Relaxed structures: Fm-3m CaSe(100) on P213 ZrOS(100)

2 cells of CaSe(100) on 1 of ZrOS(100), with [010] along [010]; the film is strained by −3.6% and −3.6% in the plane and +1.2% along its normal. The learned potential PET-MAD placed the film on the substrate, for up to three pairs of terminations. DFT then relaxed up to 6 Å on each side of the interface, with the rest of the substrate held and the rest of the film rigid, and the same atoms of each slab alone.

The interface (14 Ca, 14 O, 14 S, 14 Se and 14 Zr atoms), relaxed in r2SCAN+rVV10:
70
Lattice="5.708 0 0 0 5.708 0 0 0 53.76" pbc="T T F"
O 0.837 0.576 7.434
S 3.427 5.129 7.532
Zr 4.854 1.415 7.602
S 0.43 3.29 8.539
O 3.295 2.33 8.583
Zr 1.885 0.961 9.072
Zr 3.895 3.849 9.847
S 5.213 0.503 10.297
O 2.337 5.128 10.372
S 2.393 2.365 11.393
O 5.17 3.416 11.441
Zr 1.05 4.66 11.91
Zr 4.686 1.832 12.698
O 0.54 0.54 13.181
S 3.327 5.235 13.248
S 0.473 3.327 14.194
O 3.394 2.314 14.261
Zr 1.832 1.022 14.743
Zr 3.876 3.876 15.552
O 2.314 5.168 16.035
S 5.235 0.473 16.102
S 2.381 2.381 17.048
O 5.168 3.394 17.115
Zr 1.022 4.686 17.597
Zr 4.686 1.832 18.406
O 0.54 0.54 18.889
S 3.327 5.235 18.956
S 0.473 3.327 19.902
O 3.394 2.314 19.969
Zr 1.832 1.022 20.451
Zr 3.901 3.88 21.264
O 2.309 5.136 21.69
S 5.231 0.484 21.778
S 2.375 2.352 22.824
O 5.18 3.403 22.828
Zr 1.038 4.709 23.277
Zr 4.682 1.857 24.127
O 0.419 0.518 24.578
S 3.246 5.222 24.604
S 0.625 3.426 25.593
Zr 1.925 1.321 25.709
O 3.73 2.049 25.915
Ca 4.341 1.466 28.164
Se 1.474 1.207 28.328
Ca 1.401 4.091 28.34
Se 4.259 4.292 28.47
Se 4.308 1.359 31.315
Se 1.436 4.165 31.341
Ca 4.291 4.21 31.331
Ca 1.454 1.313 31.403
Se 1.445 1.334 34.334
Ca 4.299 1.334 34.334
Ca 1.445 4.188 34.334
Se 4.299 4.188 34.334
Ca 1.445 1.334 37.33
Se 4.299 1.334 37.33
Se 1.445 4.188 37.33
Ca 4.299 4.188 37.33
Se 1.445 1.334 40.327
Ca 4.299 1.334 40.327
Ca 1.445 4.188 40.327
Se 4.299 4.188 40.327
Ca 1.449 1.337 43.334
Se 4.301 1.337 43.293
Se 1.447 4.191 43.293
Ca 4.303 4.191 43.334
Ca 4.303 1.338 46.221
Ca 1.449 4.192 46.221
Se 1.449 1.338 46.35
Se 4.303 4.192 46.35

The strained slab of Fm-3m CaSe(100) alone (14 Ca and 14 Se atoms), relaxed in r2SCAN+rVV10:
28
Lattice="5.708 0 0 0 5.708 0 0 0 32" pbc="T T F"
Se 1.454 1.336 6.984
Se 4.308 4.19 6.984
Ca 4.308 1.335 7.111
Ca 1.454 4.189 7.111
Ca 1.453 1.334 9.992
Se 4.307 1.335 10.036
Se 1.453 4.189 10.036
Ca 4.307 4.188 9.992
Se 1.452 1.333 13
Ca 4.306 1.333 13
Ca 1.452 4.187 13
Se 4.306 4.187 13
Ca 1.452 1.333 15.996
Se 4.306 1.333 15.996
Se 1.452 4.187 15.996
Ca 4.306 4.187 15.996
Se 1.452 1.333 18.992
Ca 4.306 1.333 18.992
Ca 1.452 4.187 18.992
Se 4.306 4.187 18.992
Ca 1.456 1.336 21.999
Se 4.309 1.336 21.959
Se 1.455 4.19 21.959
Ca 4.31 4.19 21.999
Ca 4.31 1.337 24.887
Ca 1.456 4.191 24.887
Se 1.456 1.337 25.016
Se 4.31 4.191 25.016

The interface (14 Ca, 14 O, 14 S, 14 Se and 14 Zr atoms), relaxed in r2SCAN+rVV10:
70
Lattice="5.708 0 0 0 5.708 0 0 0 53.76" pbc="T T F"
S 2.578 2.355 7.316
O 5.412 3.293 7.473
Zr 1.189 4.28 8.158
Zr 4.662 1.896 8.707
O 0.548 0.471 8.978
S 3.433 5.222 9.229
O 3.439 2.306 10.327
S 0.511 3.268 10.317
Zr 1.829 0.99 10.612
Zr 3.849 3.899 11.589
O 2.299 5.192 11.993
S 5.26 0.463 12.067
S 2.381 2.381 13.035
O 5.168 3.394 13.102
Zr 1.022 4.686 13.585
Zr 4.686 1.832 14.394
O 0.54 0.54 14.876
S 3.327 5.235 14.944
S 0.473 3.327 15.889
O 3.394 2.314 15.957
Zr 1.832 1.022 16.439
Zr 3.876 3.876 17.248
O 2.314 5.168 17.73
S 5.235 0.473 17.798
S 2.381 2.381 18.743
O 5.168 3.394 18.811
Zr 1.022 4.686 19.293
Zr 4.686 1.832 20.102
O 0.54 0.54 20.584
S 3.327 5.235 20.652
S 0.459 3.317 21.603
O 3.414 2.338 21.703
Zr 1.85 1.04 22.102
Zr 3.901 3.862 23.069
O 2.235 5.111 23.321
S 5.228 0.42 23.41
S 2.364 2.323 24.466
O 5.295 3.268 24.644
Zr 1.069 4.738 24.974
Zr 4.599 1.581 25.653
S 3.395 5.037 25.976
O 0.52 0.618 26.174
Ca 1.21 1.219 28.287
Se 4.049 1.581 28.431
Se 1.053 4.074 28.411
Ca 3.928 4.383 28.549
Se 1.149 1.346 31.382
Ca 1.113 4.202 31.395
Ca 4.002 1.423 31.456
Se 3.966 4.278 31.464
Ca 1.131 1.386 34.411
Se 3.985 1.386 34.411
Se 1.131 4.24 34.411
Ca 3.985 4.24 34.411
Se 1.131 1.386 37.407
Ca 3.985 1.386 37.407
Ca 1.131 4.24 37.407
Se 3.985 4.24 37.407
Ca 1.131 1.386 40.404
Se 3.985 1.386 40.404
Se 1.131 4.24 40.404
Ca 3.985 4.24 40.404
Se 1.133 1.389 43.37
Ca 3.989 1.389 43.41
Ca 1.135 4.243 43.41
Se 3.987 4.243 43.37
Ca 1.135 1.389 46.298
Ca 3.989 4.244 46.298
Se 3.989 1.39 46.427
Se 1.135 4.244 46.427

The interface (14 Ca, 14 O, 14 S, 14 Se and 14 Zr atoms), relaxed in r2SCAN+rVV10:
70
Lattice="5.708 0 0 0 5.708 0 0 0 56" pbc="T T F"
S 5.55 0.614 7.391
O 5.296 3.346 8.409
Zr 0.767 4.808 8.942
Zr 4.797 1.88 9.569
S 3.228 5.301 9.922
O 0.475 0.588 10.298
O 3.336 2.386 11.041
S 0.463 3.357 11.202
Zr 1.879 1.055 11.694
Zr 3.884 3.859 12.435
O 2.33 5.158 12.918
S 5.209 0.477 13.035
S 2.381 2.381 13.951
O 5.168 3.394 14.019
Zr 1.022 4.686 14.501
Zr 4.686 1.832 15.31
O 0.54 0.54 15.792
S 3.327 5.235 15.86
S 0.473 3.327 16.805
O 3.394 2.314 16.873
Zr 1.832 1.022 17.355
Zr 3.876 3.876 18.164
O 2.314 5.168 18.646
S 5.235 0.473 18.714
S 2.381 2.381 19.659
O 5.168 3.394 19.727
Zr 1.022 4.686 20.209
Zr 4.686 1.832 21.018
O 0.54 0.54 21.5
S 3.327 5.235 21.568
S 0.481 3.33 22.514
O 3.373 2.303 22.567
Zr 1.827 1.015 23.082
Zr 3.822 3.876 23.834
S 5.217 0.492 24.361
O 2.353 5.214 24.432
O 5.111 3.414 25.324
S 2.429 2.391 25.461
Zr 0.926 4.632 25.853
Zr 4.916 1.788 26.681
O 0.624 0.453 27.115
S 0.426 3.389 28.014
Se 3.916 1.037 29.156
Ca 1.129 1.015 29.465
Ca 4.197 3.909 30.359
Se 1.365 4.068 30.808
Se 4.179 3.979 33.473
Ca 1.322 4.001 33.624
Se 1.307 1.148 33.655
Ca 4.161 1.128 33.731
Ca 1.315 1.136 36.617
Se 4.169 1.136 36.617
Se 1.315 3.99 36.617
Ca 4.169 3.99 36.617
Se 1.315 1.136 39.614
Ca 4.169 1.136 39.614
Ca 1.315 3.99 39.614
Se 4.169 3.99 39.614
Ca 1.315 1.136 42.61
Se 4.169 1.136 42.61
Se 1.315 3.99 42.61
Ca 4.169 3.99 42.61
Se 1.317 1.139 45.576
Ca 4.173 1.139 45.617
Ca 1.319 3.993 45.617
Se 4.171 3.993 45.576
Ca 1.319 1.14 48.504
Ca 4.173 3.994 48.504
Se 4.173 1.14 48.633
Se 1.319 3.994 48.633
